Relaxed surfaces of HgBiAs (P3m1)

Miller indices refer to the conventional cell with roughly a = 4.2 Å, c = 5.8 Å. A slab's termination, or an adsorbate's site, needn't be the most stable one. Unless it was free, the lattice is the bulk crystal's, which may come from another functional.

A (11-20) slab (7 As, 7 Bi and 7 Hg atoms), relaxed in r2SCAN+rVV10:
21
Lattice="5.6019 0 0 0 7.1283 0 0 0 26.8066" pbc="T T F"
As 3.669 2.305 7.118
Hg 0.025 7.11 7.08
Bi 2.42 4.829 7.152
Hg 0.08 3.555 8.154
Bi 2.32 1.229 9.242
As 3.67 5.913 9.348
As 3.756 2.408 11.325
Bi 2.059 4.702 11.266
Hg 5.576 0.037 11.416
Bi 2.251 1.272 13.403
Hg 5.535 3.621 13.403
As 3.469 5.811 13.403
Hg 5.576 0.037 15.391
As 3.756 2.408 15.482
Bi 2.059 4.702 15.541
As 3.67 5.913 17.459
Bi 2.32 1.229 17.565
Hg 0.08 3.555 18.653
As 3.669 2.305 19.689
Bi 2.42 4.829 19.655
Hg 0.025 7.11 19.726

A (11-20) slab with Hg2 beyond the crystal's formula (10 As, 10 Bi and 12 Hg atoms), relaxed in r2SCAN+rVV10:
32
Lattice="7.1283 0 0 0 11.2037 0 0 0 26.8066" pbc="T T F"
Hg 1.316 0.501 7.041
Hg 3.609 11.065 9.125
As 5.788 1.97 9.172
Bi 1.161 3.273 9.222
Hg 3.444 5.634 9.154
As 5.751 7.611 9.158
Bi 1.194 8.781 9.201
Hg 7.046 11.131 10.103
Hg 6.953 5.573 10.162
As 2.236 1.956 11.4
Bi 4.732 3.247 11.374
Bi 4.729 8.845 11.396
As 2.223 7.572 11.472
As 5.883 1.748 13.403
Bi 1.071 3.45 13.403
Hg 3.504 5.538 13.403
As 5.904 7.318 13.403
Bi 1.024 9.116 13.403
Hg 3.492 11.16 13.403
As 2.223 7.572 15.335
As 2.236 1.956 15.407
Bi 4.732 3.247 15.432
Bi 4.729 8.845 15.411
Hg 6.953 5.573 16.645
Hg 7.046 11.131 16.703
As 5.788 1.97 17.634
Bi 1.161 3.273 17.585
As 5.751 7.611 17.648
Bi 1.194 8.781 17.606
Hg 3.444 5.634 17.653
Hg 3.609 11.065 17.681
Hg 1.316 0.501 19.765

A (11-20) slab with Hg2 beyond the crystal's formula (6 As, 6 Bi and 8 Hg atoms), relaxed in r2SCAN+rVV10:
20
Lattice="5.6019 0 0 0 7.1283 0 0 0 28.8644" pbc="T T F"
Hg 0.912 5.923 7.184
Hg 5.499 3.588 8.972
Bi 2.381 1.4 9.173
As 3.605 6.003 9.255
Hg 0.019 0.186 10.219
Bi 2.157 4.889 11.305
As 3.605 2.502 11.38
Bi 2 1.334 13.341
Hg 5.463 3.776 13.423
As 3.484 6.031 13.469
Hg 5.463 0.212 15.441
As 3.484 2.467 15.396
Bi 2 4.898 15.523
As 3.605 6.066 17.484
Bi 2.157 1.325 17.559
Hg 0.019 3.751 18.646
As 3.605 2.439 19.61
Bi 2.381 4.965 19.691
Hg 5.499 0.024 19.892
Hg 0.912 2.359 21.68

A (11-20) slab with Hg4 beyond the crystal's formula (5 As, 5 Bi and 9 Hg atoms), relaxed in r2SCAN+rVV10:
19
Lattice="5.6019 0 0 0 7.1283 0 0 0 30.9222" pbc="T T F"
Hg 0.97 1.793 9.13
Hg 4.94 4.538 9.083
Hg 5.595 6.794 11.14
As 3.583 1.92 11.252
Bi 2.295 4.447 11.315
Hg 5.58 3.156 12.376
Bi 2.274 0.868 13.428
As 3.626 5.526 13.485
As 3.772 2.046 15.461
Bi 2.099 4.349 15.461
Hg 5.596 6.789 15.461
As 3.626 5.526 17.437
Bi 2.274 0.868 17.494
Hg 5.58 3.156 18.546
Bi 2.295 4.447 19.607
As 3.583 1.92 19.67
Hg 5.595 6.794 19.782
Hg 0.97 1.793 21.792
Hg 4.94 4.538 21.839

A (11-20) slab with As2Bi2 beyond the crystal's formula (12 As, 12 Bi and 10 Hg atoms), relaxed in r2SCAN+rVV10:
34
Lattice="7.1283 0 0 0 11.2037 0 0 0 24.7488" pbc="T T F"
Hg 7.116 5.592 6.95
Bi 4.746 3.099 7.08
As 2.397 7.662 7.062
As 2.271 1.88 7.241
Bi 4.851 8.893 7.265
Hg 3.576 5.537 7.912
Hg 3.539 11.153 8.376
Bi 1.183 8.919 9.196
As 5.946 1.929 9.267
Bi 1.208 3.368 9.259
As 5.912 7.482 9.356
Hg 0.077 0.032 11.304
Bi 4.774 3.465 11.266
Bi 4.758 9.094 11.309
As 2.336 1.997 11.412
Hg 0.079 5.635 11.425
As 2.321 7.621 11.358
As 5.9 1.997 13.336
Hg 3.643 5.635 13.324
Hg 3.641 0.032 13.445
As 5.885 7.621 13.391
Bi 1.194 9.094 13.44
Bi 1.21 3.465 13.483
As 2.347 7.482 15.393
As 2.382 1.929 15.482
Bi 4.772 3.368 15.49
Bi 4.748 8.919 15.553
Hg 7.103 11.153 16.372
Hg 0.011 5.537 16.837
As 5.835 1.88 17.508
Bi 1.287 8.893 17.484
Bi 1.181 3.099 17.669
As 5.961 7.662 17.687
Hg 3.552 5.592 17.799

A (11-20) slab with As4Hg2 beyond the crystal's formula (9 As, 5 Bi and 7 Hg atoms), relaxed in r2SCAN+rVV10:
21
Lattice="5.6019 0 0 0 7.1283 0 0 0 30.9222" pbc="T T F"
Hg 0.149 0.119 9.076
As 3.761 2.706 9.234
As 2.572 4.855 9.431
Hg 0.319 3.788 10.095
Bi 2.481 1.328 11.268
As 3.738 5.941 11.305
Bi 2.222 4.775 13.334
Hg 0.115 0.092 13.396
As 3.883 2.432 13.407
Bi 2.364 1.321 15.461
Hg 0.081 3.705 15.461
As 3.631 5.893 15.461
Hg 0.115 0.092 17.526
As 3.883 2.432 17.515
Bi 2.222 4.775 17.588
As 3.738 5.941 19.617
Bi 2.481 1.328 19.654
Hg 0.319 3.788 20.828
As 2.572 4.855 21.491
As 3.761 2.706 21.688
Hg 0.149 0.119 21.846

A (11-20) slab with Bi2Hg4 beyond the crystal's formula (5 As, 7 Bi and 9 Hg atoms), relaxed in r2SCAN+rVV10:
21
Lattice="5.6019 0 0 0 7.1283 0 0 0 30.9222" pbc="T T F"
Hg 5.001 4.798 9.085
Hg 0.681 2.167 9.179
Bi 2.875 -0.001 9.302
As 3.921 1.698 11.216
Bi 2.046 4.786 11.222
Hg 0.02 6.826 11.515
Hg 0 3.287 13.235
Bi 2.334 0.93 13.416
As 3.599 5.548 13.409
As 3.853 2.092 15.461
Bi 2.108 4.36 15.461
Hg 0.014 6.81 15.461
Bi 2.334 0.93 17.507
As 3.599 5.548 17.514
Hg 0 3.287 17.687
Hg 0.02 6.826 19.407
As 3.921 1.698 19.707
Bi 2.046 4.786 19.7
Bi 2.875 -0.001 21.62
Hg 0.681 2.167 21.743
Hg 5.001 4.798 21.837

A (11-20) slab with Bi4Hg4 beyond the crystal's formula (4 As, 8 Bi and 8 Hg atoms), relaxed in r2SCAN+rVV10:
20
Lattice="5.6019 0 0 0 7.1283 0 0 0 28.8644" pbc="T T F"
Hg 5.264 0.093 8.152
Bi 3.204 4.876 8.489
Bi 2.278 1.823 8.952
Hg 5.511 3.424 9.293
Hg 5.553 7.05 11.206
As 3.574 2.212 11.401
Bi 2.177 4.654 11.394
Hg 5.523 3.415 13.306
As 3.722 5.835 13.437
Bi 2.119 1.022 13.474
As 3.722 2.271 15.427
Bi 2.119 4.586 15.39
Hg 5.523 6.98 15.558
Bi 2.177 1.09 17.471
As 3.574 5.777 17.463
Hg 5.553 3.486 17.658
Hg 5.511 6.988 19.572
Bi 2.278 5.387 19.913
Bi 3.204 1.312 20.375
Hg 5.264 3.658 20.712

A (11-20) slab with As2Bi2 beyond the crystal's formula (7 As, 7 Bi and 5 Hg atoms), relaxed in r2SCAN+rVV10:
19
Lattice="5.6019 0 0 0 7.1283 0 0 0 26.8066" pbc="T T F"
As 3.605 2.35 7.152
Bi 2.377 4.797 7.219
Hg 0.042 3.525 8.204
Bi 2.273 1.211 9.25
As 3.713 5.956 9.324
Bi 2.114 4.726 11.222
As 3.739 2.383 11.285
Hg 5.58 0.019 11.471
Bi 2.252 1.279 13.403
Hg 5.551 3.644 13.403
As 3.474 5.821 13.403
Hg 5.58 0.019 15.335
As 3.739 2.383 15.521
Bi 2.114 4.726 15.585
As 3.713 5.956 17.483
Bi 2.273 1.211 17.557
Hg 0.042 3.525 18.603
Bi 2.377 4.797 19.588
As 3.605 2.35 19.655

A (11-20) slab with Bi4Hg2 beyond the crystal's formula (5 As, 9 Bi and 7 Hg atoms), relaxed in r2SCAN+rVV10:
21
Lattice="5.6019 0 0 0 7.1283 0 0 0 30.9222" pbc="T T F"
Bi 3.328 4.898 8.601
Bi 2.383 1.889 8.947
Hg 5.591 3.378 9.309
Hg 5.467 7.013 10.684
As 3.527 2.269 11.433
Bi 2.145 4.674 11.404
Bi 1.946 1.02 13.359
As 3.665 5.923 13.375
Hg 5.454 3.516 13.487
As 3.426 2.168 15.461
Bi 2.163 4.738 15.461
Hg 5.432 7.052 15.461
Hg 5.454 3.516 17.435
As 3.665 5.923 17.547
Bi 1.946 1.02 17.563
As 3.527 2.269 19.489
Bi 2.145 4.674 19.518
Hg 5.467 7.013 20.238
Hg 5.591 3.378 21.613
Bi 2.383 1.889 21.976
Bi 3.328 4.898 22.321

A (01-13) slab (10 As, 10 Bi and 10 Hg atoms), relaxed in r2SCAN+rVV10 with the first 12 atoms held:
30
Lattice="4.1155 0 0 -2.0578 12.071 0 0 0 30.161" pbc="T T F"
As 0 1.246 12.192
Hg 0 6.312 12.763
Bi 0 11.549 13.007
As 2.058 4.403 13.846
Hg 2.058 9.469 14.417
Bi 0 2.635 14.661
As 0 7.561 15.5
Hg 2.058 0.556 16.071
Bi 2.058 5.793 16.315
As 2.058 10.718 17.154
Hg 0 3.713 17.725
Bi 0 8.95 17.969
Hg -0.007 9.311 7.373
As -0.007 3.564 7.501
Hg 2.05 11.494 8.206
Bi 2.05 2.129 8.689
As 2.053 7.137 8.712
Bi -0.006 5.438 9.559
As -0.003 10.271 10.545
Bi 2.054 8.473 11.169
Hg 2.058 3.402 11.316
As 2.062 1.764 18.936
Hg 2.058 6.742 19.271
Bi 2.061 12.04 19.596
As 0.005 4.524 20.771
Hg 0.006 9.911 21.264
Bi 2.063 2.813 21.51
As 2.064 7.701 21.836
Bi 0.007 6.219 22.943
Hg 2.063 11.591 23.041

A (11-20) slab (8 As, 8 Bi and 8 Hg atoms), relaxed in r2SCAN+rVV10:
24
Lattice="5.6019 0 0 0 7.1283 0 0 0 28.8644" pbc="T T F"
As 3.671 2.307 7.106
Bi 2.414 4.823 7.129
Hg 0.026 7.116 7.059
Hg 0.077 3.557 8.158
Bi 2.321 1.237 9.235
As 3.669 5.911 9.322
As 3.759 2.409 11.324
Bi 2.095 4.711 11.261
Hg 5.591 0.033 11.36
Bi 2.206 1.229 13.347
As 3.604 5.869 13.312
Hg 5.543 3.583 13.481
Hg 5.543 0.019 15.383
Bi 2.206 4.793 15.517
As 3.604 2.305 15.553
Hg 5.591 3.597 17.504
As 3.759 5.973 17.54
Bi 2.095 1.147 17.603
As 3.669 2.347 19.543
Bi 2.321 4.801 19.629
Hg 0.077 7.121 20.707
Bi 2.414 1.259 21.735
Hg 0.026 3.551 21.806
As 3.671 5.871 21.759

A (20-23) slab (10 As, 10 Bi and 10 Hg atoms), relaxed in r2SCAN+rVV10 with the first 12 atoms held:
30
Lattice="4.1155 0 0 2.0578 15.4872 0 0 0 27.9869" pbc="T T F"
As 4.116 14.1 11.733
Bi 4.116 11.344 12.387
Hg 4.116 8.102 12.577
As 4.116 5.126 13.022
Bi 4.116 2.37 13.676
Hg 2.058 14.615 13.866
As 2.058 11.64 14.311
Bi 2.058 8.883 14.965
Hg 2.058 5.641 15.155
As 2.058 2.666 15.6
Bi 4.116 15.397 16.254
Hg 4.116 12.155 16.445
Hg 4.148 13.723 7.099
Bi 1.865 1.67 7.39
Hg 0.904 4.316 8.131
Bi 4.266 7.135 8.384
As 3.943 1.2 9.229
Hg 1.997 10.434 9.734
Bi 2.039 13.871 9.829
As 2.207 7.435 10.22
Bi 2.074 4.77 11.161
Hg 1.971 1.57 11.375
As 4.156 9.266 16.803
Hg 3.993 3.592 17.84
As 4.098 0.124 18.162
Bi 4.608 6.872 18.172
Bi 1.97 12.858 18.676
As 2.573 7.488 19.949
Hg 3.351 9.935 19.917
As 4.004 12.366 20.499

A (03-32) slab (10 As, 10 Bi and 10 Hg atoms), relaxed in r2SCAN+rVV10 with the first 10 atoms held:
30
Lattice="4.1155 0 0 0 18.2549 0 0 0 25.1682" pbc="T T F"
As 2.058 5.774 11.003
Hg 0 7.937 11.376
Bi 2.058 10.439 11.605
As 0 12.323 12.096
Hg 2.058 14.486 12.469
Bi 0 16.988 12.699
As 2.058 0.617 13.19
Hg 0 2.78 13.563
Bi 2.058 5.282 13.792
As 0 7.166 14.284
Bi 2.058 1.878 7.684
As 0 3.697 7.767
Hg 2.058 6.161 7.834
Bi 0 8.765 8.445
As 2.058 10.568 8.783
Hg 0 12.904 8.883
Bi 2.058 15.38 9.722
As 0 17.275 9.955
Hg 2.058 1.264 10.521
Bi 0 3.88 10.648
Hg 2.058 9.526 14.739
Bi 0 12.018 14.817
As 2.058 13.913 15.059
Hg 0 16.035 15.822
Bi 2.058 0.502 16.072
As 0 2.298 16.346
Hg 2.058 4.453 16.97
Bi 0 7.178 17.124
As 2.058 8.966 17.432
Hg 0 11.51 18.038

A (21-31) slab (10 As, 10 Bi and 10 Hg atoms), relaxed in r2SCAN+rVV10 with the first 12 atoms held:
30
Lattice="6.9511 0 0 0.8595 9.0252 0 0 0 27.0453" pbc="T T F"
Bi 2.64 8.351 11.159
Hg 3.293 3.161 11.515
As 5.102 7.197 11.957
Bi 6.295 2.373 12.469
Hg 0.856 6.208 12.825
As 1.806 1.219 13.266
Bi 3.859 5.42 13.779
Hg 4.511 0.23 14.134
As 6.32 4.266 14.576
Bi 1.422 8.467 15.089
Hg 2.075 3.277 15.444
As 3.883 7.313 15.886
Hg 3.893 3.568 7.339
Bi 3.487 7.983 7.252
As 5.977 6.973 7.787
Bi 0.703 2.402 8.301
Hg 1.971 5.957 8.796
Hg 5.947 0.18 8.87
As 2.909 0.927 9.143
Bi 5.13 5.375 9.844
As 0.663 4.184 10.4
Bi 4.999 2.449 16.641
As 0.557 1.32 17.109
Bi 2.803 5.693 17.93
Hg 6.453 6.337 18.116
Hg 3.524 0.475 18.351
As 5.032 4.255 18.707
Bi 7.615 8.746 19.21
Hg 1.889 2.88 19.647
As 3.098 7.642 19.809

A (01-13) slab (10 As, 10 Bi and 10 Hg atoms), relaxed in r2SCAN+rVV10 with the first 15 atoms held:
30
Lattice="4.1155 0 0 -2.0578 12.071 0 0 0 31.5709" pbc="T T F"
As 0 1.246 12.192
Hg 0 6.312 12.763
Bi 0 11.549 13.007
As 2.058 4.403 13.846
Hg 2.058 9.469 14.417
Bi 0 2.635 14.661
As 0 7.561 15.5
Hg 2.058 0.556 16.071
Bi 2.058 5.793 16.315
As 2.058 10.718 17.154
Hg 0 3.713 17.725
Bi 0 8.95 17.969
As 2.058 1.804 18.808
Hg 2.058 6.87 19.379
Bi 0 0.036 19.623
As 0 3.829 7.364
Bi 2.058 2.341 8.477
As 2.058 7.23 8.783
Hg 2.058 11.942 9.252
Bi 0 5.521 9.538
As 0 10.181 10.574
Hg 2.058 3.368 11.251
Bi 2.058 8.416 11.275
As 0 4.679 20.763
Bi 2.058 2.904 21.372
Hg 0 10.149 21.486
As 2.058 7.827 21.954
Bi 0 6.3 23.012
Hg 0 0.225 23.088
Hg 2.058 3.543 24.63

A (01-11) slab (5 As, 5 Bi and 5 Hg atoms), relaxed in r2SCAN+rVV10 with the first 3 atoms held:
15
Lattice="4.1155 0 0 -2.0578 6.6396 0 0 0 26.6746" pbc="T T F"
Bi 2.058 6.329 13.244
As 2.058 1.628 13.419
Hg 0 3.823 13.43
Hg 2.058 6.35 7.046
As 0 4.033 7.399
Bi 2.058 2.197 7.8
Bi 0 4.651 10.119
As 2.058 6.527 10.304
Hg 2.058 2.097 10.731
Bi 2.058 1.632 16.3
Hg 2.058 5.816 16.3
As 0 3.518 16.514
As 2.058 5.764 19.05
Bi 0 3.903 19.264
Hg 2.058 1.247 19.471

A (03-32) slab (10 As, 10 Bi and 10 Hg atoms), relaxed in r2SCAN+rVV10 with the first 12 atoms held:
30
Lattice="4.1155 0 0 0 18.2549 0 0 0 25.0243" pbc="T T F"
Hg 2.058 1.388 10.511
Bi 0 3.89 10.74
As 2.058 5.774 11.232
Hg 0 7.937 11.605
Bi 2.058 10.439 11.834
As 0 12.323 12.326
Hg 2.058 14.486 12.699
Bi 0 16.988 12.928
As 2.058 0.617 13.419
Hg 0 2.78 13.792
Bi 2.058 5.282 14.022
As 0 7.166 14.513
Hg 0 17.312 7.094
Bi 2.058 2.073 7.613
As 0 3.881 7.888
Hg 2.058 6.292 8.082
Bi 0 8.857 8.631
As 2.058 10.645 9.001
Hg 0 12.998 9.148
Bi 2.058 15.475 9.929
As 0 17.382 10.245
Hg 2.058 9.526 14.837
Bi 0 12.059 15.053
As 2.058 13.948 15.267
Hg 0 16.084 16.123
Bi 2.058 0.54 16.263
As 0 2.334 16.587
Hg 2.058 4.504 17.172
Bi 0 7.275 17.363
As 2.058 9.077 17.503

A (0001) slab (3 As, 3 Bi and 3 Hg atoms), relaxed in r2SCAN+rVV10 with the first 3 atoms held:
9
Lattice="4.1155 0 0 -2.0578 3.5642 0 0 0 29.42" pbc="T T F"
Hg 0 0 12.832
Bi 0 2.376 15.046
As 2.058 1.188 16.588
Hg 0 0 6.643
Bi 0 2.376 9.307
As 2.058 1.188 10.817
Hg 0 0 18.514
Bi 0 2.376 20.923
As 2.058 1.188 22.393

A (10-14) slab (20 As, 20 Bi and 20 Hg atoms), relaxed in r2SCAN+rVV10 with the first 24 atoms held:
60
Lattice="8.2311 0 0 0 15.3177 0 0 0 26.7575" pbc="T T F"
Bi 0 5.068 11.14
Bi 4.116 5.068 11.14
Hg 2.058 14.048 11.252
Hg 6.173 14.048 11.252
As 0 7.844 11.707
As 4.116 7.844 11.707
Bi 2.058 1.751 12.444
Bi 6.173 1.751 12.444
Hg 0 10.73 12.556
Hg 4.116 10.73 12.556
As 2.058 4.527 13.01
As 6.173 4.527 13.01
Bi 0 13.752 13.747
Bi 4.116 13.752 13.747
Hg 2.058 7.413 13.859
Hg 6.173 7.413 13.859
As 0 1.209 14.314
As 4.116 1.209 14.314
Bi 2.058 10.434 15.051
Bi 6.173 10.434 15.051
Hg 0 4.096 15.162
Hg 4.116 4.096 15.162
As 2.058 13.21 15.617
As 6.173 13.21 15.617
Hg 8.07 7.681 7.14
Bi 1.946 14.729 7.092
As 1.362 2.11 7.22
Bi 6.155 0.049 7.458
Hg 4.165 6.47 7.629
Hg 1.479 5.151 8.085
Hg 3.666 2.516 8.156
Hg 6.634 4.91 8.297
Bi 8.135 11.49 8.332
Bi 4.082 11.559 8.334
As 8.196 14.174 8.946
As 4.036 14.265 8.927
As 5.957 2.209 9.145
Hg 0.67 2.093 9.822
Bi 2.062 8.322 9.844
Bi 6.152 8.311 9.853
As 2.007 11.107 10.147
As 6.106 11.109 10.199
Hg 5.878 0.921 16.361
Bi 4.059 7.104 16.521
Bi 8.178 7.084 16.49
As 0.019 9.854 16.848
As 4.082 9.882 16.86
Hg 3.14 14.93 17.442
Bi 1.996 3.701 17.765
Bi 6.094 4.039 17.838
Hg 8.033 12.737 18.162
As 1.978 6.437 18.289
As 6.126 6.755 18.344
Hg 4.88 12.633 18.603
Bi 7.376 0.626 18.798
Hg 2.201 11.163 19.142
Hg 6.359 10.035 19.444
As 8.089 3.197 19.529
As 4.062 3.489 19.644
Bi 4.461 0.794 19.782

A (01-12) slab (7 As, 7 Bi and 7 Hg atoms), relaxed in r2SCAN+rVV10 with the first 9 atoms held:
21
Lattice="4.1155 0 0 0 9.0661 0 0 0 29.1588" pbc="T T F"
As 0 0.725 11.635
Bi 2.058 7.904 12.113
Hg 0 5.602 13.12
As 2.058 3.528 13.837
Bi 0 1.641 14.315
Hg 2.058 8.405 15.322
As 0 6.33 16.039
Bi 2.058 4.443 16.518
Hg 0 2.141 17.524
As 0 4.411 7.201
Bi 2.058 2.578 7.346
Hg 0 8.987 8.263
As 2.058 6.867 9.538
Bi 0 5.026 9.884
Hg 2.058 2.189 10.268
As 2.058 9 18.28
Bi 0 7.173 18.68
Hg 2.058 4.839 20.037
As 0 2.649 20.3
Bi 2.058 0.903 20.884
Hg 0 6.367 22.014

A (01-12) slab (10 As, 10 Bi and 10 Hg atoms), relaxed in r2SCAN+rVV10 with the first 8 atoms held:
30
Lattice="4.1155 0 0 0 9.0661 0 0 0 35.7656" pbc="T T F"
Hg 2.058 8.405 15.322
As 0 6.33 16.039
Bi 2.058 4.443 16.518
Hg 0 2.141 17.524
As 2.058 0.066 18.241
Bi 0 7.245 18.72
Hg 2.058 4.943 19.727
As 0 2.869 20.444
As 0 4.352 7.199
Bi 2.058 2.517 7.352
Hg 0 8.948 8.32
As 2.058 6.825 9.5
Bi 0 4.984 9.874
Hg 2.058 2.128 10.266
As 0 0.735 11.682
Bi 2.058 7.814 12.093
Hg 0 5.582 13.129
As 2.058 3.536 13.855
Bi 0 1.625 14.302
Bi 2.058 0.999 21.029
Hg 0 7.711 21.875
As 2.058 5.684 22.626
Bi 0 3.76 23.069
Hg 2.058 1.609 24.187
As 0 8.377 24.875
Bi 2.058 6.543 25.259
Hg 0 4.207 26.612
As 2.058 1.987 26.91
Bi 0 0.224 27.484
Hg 2.058 5.761 28.604

A (01-12) slab (7 As, 7 Bi and 7 Hg atoms), relaxed in r2SCAN+rVV10 with the first 9 atoms held:
21
Lattice="4.1155 0 0 0 9.0661 0 0 0 28.8691" pbc="T T F"
Hg 0 5.602 11.635
As 2.058 3.528 12.352
Bi 0 1.641 12.83
Hg 2.058 8.405 13.837
As 0 6.33 14.554
Bi 2.058 4.443 15.032
Hg 0 2.141 16.039
As 2.058 0.066 16.756
Bi 0 7.245 17.235
Hg 0 0.28 6.97
As 2.058 6.843 8.026
Hg 2.058 2.444 8.096
Bi 0 5.113 8.724
As 0 0.828 10.178
Bi 2.058 8.049 10.542
Hg 2.058 5.096 18.298
As 0 2.82 18.946
Bi 2.058 0.989 19.389
Hg 0 7.677 20.565
As 2.058 5.555 21.052
Bi 0 3.781 21.551
